Relaxed structures from a DFT study of an adlayer of Cp on N/Ti-terminated TiN(100)

They can include metastable forms and reference structures, such as a clean host or a free molecule. Learned potentials proposed many of the starting structures, and made any amorphous part.

A slab (60 N and 60 Ti atoms), relaxed in rev-vdW-DF2 with the first 60 atoms held:
120
Lattice="12.3329 0 0 -5.8037 10.882 0 0 0 25" pbc="T T F"
N 0.01 0 6
Ti 7.627 0.363 6
N 2.912 0.726 6
Ti 10.529 1.088 6
N 5.814 1.451 6
Ti 1.098 1.814 6
N 8.716 2.176 6
Ti 4 2.539 6
N -0.715 2.902 6
Ti 6.902 3.265 6
N 2.186 3.627 6
Ti 9.804 3.99 6
N 5.088 4.353 6
Ti 0.373 4.715 6
N 7.99 5.078 6
Ti 3.275 5.441 6
N -1.441 5.804 6
Ti 6.177 6.167 6
N 1.461 6.529 6
Ti -3.255 6.892 6
N 4.363 7.255 6
Ti -0.353 7.617 6
N 7.265 7.98 6
Ti 2.549 8.343 6
N -2.166 8.706 6
Ti 5.451 9.068 6
N 0.736 9.431 6
Ti -3.98 9.794 6
N 3.637 10.156 6
Ti -1.078 10.519 6
Ti 0.01 0 8.115
N 7.627 0.363 8.115
Ti 2.912 0.726 8.115
N 10.529 1.088 8.115
Ti 5.814 1.451 8.115
N 1.098 1.814 8.115
Ti 8.716 2.176 8.115
N 4 2.539 8.115
Ti -0.715 2.902 8.115
N 6.902 3.265 8.115
Ti 2.186 3.627 8.115
N 9.804 3.99 8.115
Ti 5.088 4.353 8.115
N 0.373 4.715 8.115
Ti 7.99 5.078 8.115
N 3.275 5.441 8.115
Ti -1.441 5.804 8.115
N 6.177 6.167 8.115
Ti 1.461 6.529 8.115
N -3.255 6.892 8.115
Ti 4.363 7.255 8.115
N -0.353 7.617 8.115
Ti 7.265 7.98 8.115
N 2.549 8.343 8.115
Ti -2.166 8.706 8.115
N 5.451 9.068 8.115
Ti 0.736 9.431 8.115
N -3.98 9.794 8.115
Ti 3.637 10.156 8.115
N -1.078 10.519 8.115
N 0.01 0 10.247
Ti 7.628 0.363 10.224
N 2.912 0.725 10.247
Ti 10.529 1.088 10.224
N 5.814 1.451 10.247
Ti 1.098 1.814 10.225
N 8.716 2.176 10.247
Ti 4 2.539 10.224
N -0.715 2.902 10.247
Ti 6.902 3.264 10.224
N 2.186 3.627 10.246
Ti 9.804 3.991 10.225
N 5.088 4.353 10.247
Ti 0.373 4.716 10.224
N 7.99 5.078 10.247
Ti 3.273 5.44 10.225
N -1.441 5.804 10.247
Ti 6.177 6.167 10.224
N 1.461 6.529 10.246
Ti -3.255 6.892 10.224
N 4.363 7.254 10.247
Ti -0.353 7.616 10.225
N 7.265 7.98 10.247
Ti 2.549 8.342 10.224
N -2.166 8.706 10.247
Ti 5.451 9.069 10.224
N 0.735 9.431 10.247
Ti -3.98 9.793 10.224
N 3.637 10.156 10.247
Ti -1.078 10.52 10.224
Ti 0.01 0 12.241
Ti 2.912 0.725 12.241
Ti 5.814 1.451 12.241
Ti 8.715 2.176 12.241
Ti -0.715 2.902 12.241
Ti 2.187 3.627 12.241
Ti 5.089 4.353 12.241
Ti 7.99 5.078 12.241
Ti -1.441 5.804 12.241
Ti 1.461 6.529 12.241
Ti 4.363 7.255 12.241
Ti 7.265 7.98 12.241
Ti -2.166 8.706 12.241
Ti 0.735 9.431 12.241
Ti 3.637 10.156 12.241
N 7.627 0.363 12.393
N 10.529 1.088 12.393
N 1.098 1.813 12.394
N 4 2.539 12.393
N 6.902 3.265 12.393
N 9.804 3.99 12.393
N 0.373 4.715 12.394
N 3.275 5.441 12.394
N 6.176 6.166 12.393
N -3.255 6.892 12.393
N -0.353 7.618 12.394
N 2.549 8.343 12.393
N 5.451 9.068 12.393
N -3.98 9.794 12.393
N -1.078 10.519 12.393
